Relaxed structures: Fm-3m Cu(111) on P-6m2 LiPd(10-10)

10 cells of Cu(111) on 5 of LiPd(10-10), with [21-3] along [2-423]; the film is strained by +3.7% and −0.4% in the plane and −0.9% along its normal. The learned potential PET-MAD placed the film on the substrate, for up to three pairs of terminations. DFT then relaxed up to 6 Å on each side of the interface, with the rest of the substrate held and the rest of the film rigid, and the same atoms of each slab alone.

The interface (Cu60Li25Pd25), relaxed in r2SCAN+rVV10:
110
Lattice="-5.5204 4.1274 0 -2.7602 -8.2549 0 0 0 35.84" pbc="T T F"
Li -5.528 -4.13 6.687
Li -2.768 -4.13 6.687
Li -5.528 -0.003 6.687
Li -2.768 -0.003 6.687
Li -0.007 -0.003 6.687
Pd -4.147 -6.194 7.643
Pd -6.907 -2.067 7.643
Pd -4.147 -2.067 7.643
Pd -1.387 -2.067 7.643
Pd -4.147 2.061 7.643
Li -6.896 -4.128 9.164
Li -4.136 -4.128 9.164
Li -6.896 -0.001 9.164
Li -4.136 -0.001 9.164
Li -1.376 -0.001 9.164
Pd -2.761 -6.192 10.002
Pd -5.521 -2.065 10.002
Pd -2.761 -2.065 10.002
Pd -5.521 2.063 10.002
Pd -2.761 2.063 10.002
Li -5.52 -4.127 11.574
Li -2.76 -4.127 11.574
Li -5.52 0 11.574
Li -2.76 0 11.574
Li 0 0 11.574
Pd -6.901 -2.068 12.345
Pd -4.139 -2.059 12.341
Pd -4.146 -6.197 12.372
Pd -1.373 -2.057 12.366
Pd -4.138 2.064 12.385
Li -4.159 -4.131 14.002
Li -6.88 0.005 14.004
Li -6.895 -4.132 14.058
Li -4.135 0.01 14.062
Li -1.381 0.005 14.1
Pd -5.51 -6.186 14.744
Pd -2.74 -6.182 14.683
Pd -5.515 -2.063 14.665
Pd -2.776 -2.072 14.674
Pd -5.527 2.071 14.729
Li -2.776 -4.128 16.381
Li -5.476 -4.19 16.632
Li -8.216 -4.139 16.603
Li -2.799 0.025 16.629
Li -5.557 0.083 16.573
Pd -4.034 -6.282 17.028
Pd -4.181 -2.066 16.987
Pd -6.836 -2.011 16.986
Pd -1.478 -1.996 17.012
Pd -4.151 2.074 17.058
Cu -2.652 -4.076 18.958
Cu -5.677 -0.827 19.032
Cu -1.293 0.033 19.008
Cu -5.181 -3.212 19.075
Cu -3.092 -1.627 19.142
Cu -3.719 0.795 19.147
Cu -2.275 -6.534 19.179
Cu -4.738 -5.649 19.231
Cu -7.109 -4.815 19.16
Cu -6.077 1.648 19.181
Cu -3.693 -3.04 21.103
Cu -6.214 -2.198 21.123
Cu -1.728 -1.385 21.138
Cu -4.255 -0.578 21.121
Cu -6.734 0.254 21.096
Cu -3.176 -5.467 21.163
Cu -5.656 -4.627 21.195
Cu -8.146 -3.843 21.167
Cu -2.3 1.079 21.156
Cu -4.751 1.923 21.182
Cu -2.249 -2.816 23.145
Cu -4.74 -1.992 23.147
Cu -3.635 -6.93 23.18
Cu -4.182 -4.447 23.178
Cu -6.682 -3.623 23.184
Cu -7.219 -1.153 23.158
Cu -2.807 -0.343 23.157
Cu -5.289 0.483 23.155
Cu -3.342 2.143 23.182
Cu -5.838 2.965 23.174
Cu -4.658 -5.878 25.195
Cu -2.726 -4.227 25.195
Cu -5.21 -3.402 25.195
Cu -7.694 -2.576 25.195
Cu -3.278 -1.751 25.195
Cu -5.762 -0.925 25.195
Cu -1.346 -0.1 25.195
Cu -3.83 0.726 25.195
Cu -6.314 1.551 25.195
Cu -4.382 3.202 25.195
Cu -3.2 -5.639 27.206
Cu -5.684 -4.814 27.206
Cu -8.168 -3.988 27.206
Cu -3.752 -3.163 27.206
Cu -6.236 -2.337 27.206
Cu -1.82 -1.512 27.206
Cu -4.304 -0.686 27.206
Cu -6.788 0.139 27.206
Cu -2.372 0.965 27.206
Cu -4.856 1.79 27.206
Cu -3.671 -7.046 29.204
Cu -4.223 -4.57 29.204
Cu -6.707 -3.744 29.204
Cu -2.291 -2.919 29.204
Cu -4.775 -2.093 29.204
Cu -7.259 -1.268 29.204
Cu -2.843 -0.442 29.204
Cu -5.327 0.383 29.204
Cu -3.395 2.034 29.204
Cu -5.879 2.859 29.204

The strained slab of Fm-3m Cu(111) alone (Cu60), relaxed in r2SCAN+rVV10:
60
Lattice="-5.5204 4.1274 0 -2.7602 -8.2549 0 0 0 23.04" pbc="T T F"
Cu -4.605 -5.735 6.501
Cu -7.09 -4.907 6.503
Cu -2.674 -4.081 6.501
Cu -5.156 -3.258 6.506
Cu -7.64 -2.43 6.503
Cu -3.226 -1.603 6.505
Cu -5.71 -0.781 6.504
Cu -1.294 0.045 6.504
Cu -3.778 0.871 6.506
Cu -6.263 1.697 6.504
Cu -3.149 -5.503 8.505
Cu -5.63 -4.68 8.505
Cu -8.117 -3.852 8.505
Cu -3.702 -3.027 8.505
Cu -6.186 -2.203 8.505
Cu -1.768 -1.375 8.507
Cu -4.257 -0.551 8.507
Cu -6.739 0.275 8.506
Cu -2.319 1.101 8.505
Cu -4.807 1.926 8.506
Cu -3.624 -6.93 10.517
Cu -4.178 -4.452 10.518
Cu -6.66 -3.631 10.516
Cu -2.248 -2.802 10.517
Cu -4.731 -1.975 10.519
Cu -7.213 -1.152 10.518
Cu -2.797 -0.326 10.517
Cu -5.284 0.5 10.518
Cu -3.35 2.15 10.518
Cu -5.833 2.976 10.519
Cu -4.655 -5.878 12.53
Cu -2.723 -4.227 12.53
Cu -5.207 -3.401 12.53
Cu -7.692 -2.576 12.53
Cu -3.275 -1.75 12.53
Cu -5.759 -0.925 12.53
Cu -1.343 -0.1 12.53
Cu -3.827 0.726 12.53
Cu -6.311 1.551 12.53
Cu -4.379 3.202 12.53
Cu -3.197 -5.639 14.54
Cu -5.681 -4.814 14.54
Cu -8.166 -3.988 14.54
Cu -3.749 -3.163 14.54
Cu -6.234 -2.337 14.54
Cu -1.817 -1.512 14.54
Cu -4.301 -0.686 14.54
Cu -6.786 0.139 14.54
Cu -2.369 0.965 14.54
Cu -4.853 1.79 14.54
Cu -3.669 -7.046 16.539
Cu -4.221 -4.57 16.539
Cu -6.705 -3.744 16.539
Cu -2.288 -2.919 16.539
Cu -4.773 -2.093 16.539
Cu -7.257 -1.268 16.539
Cu -2.841 -0.442 16.539
Cu -5.325 0.383 16.539
Cu -3.393 2.034 16.539
Cu -5.877 2.86 16.539
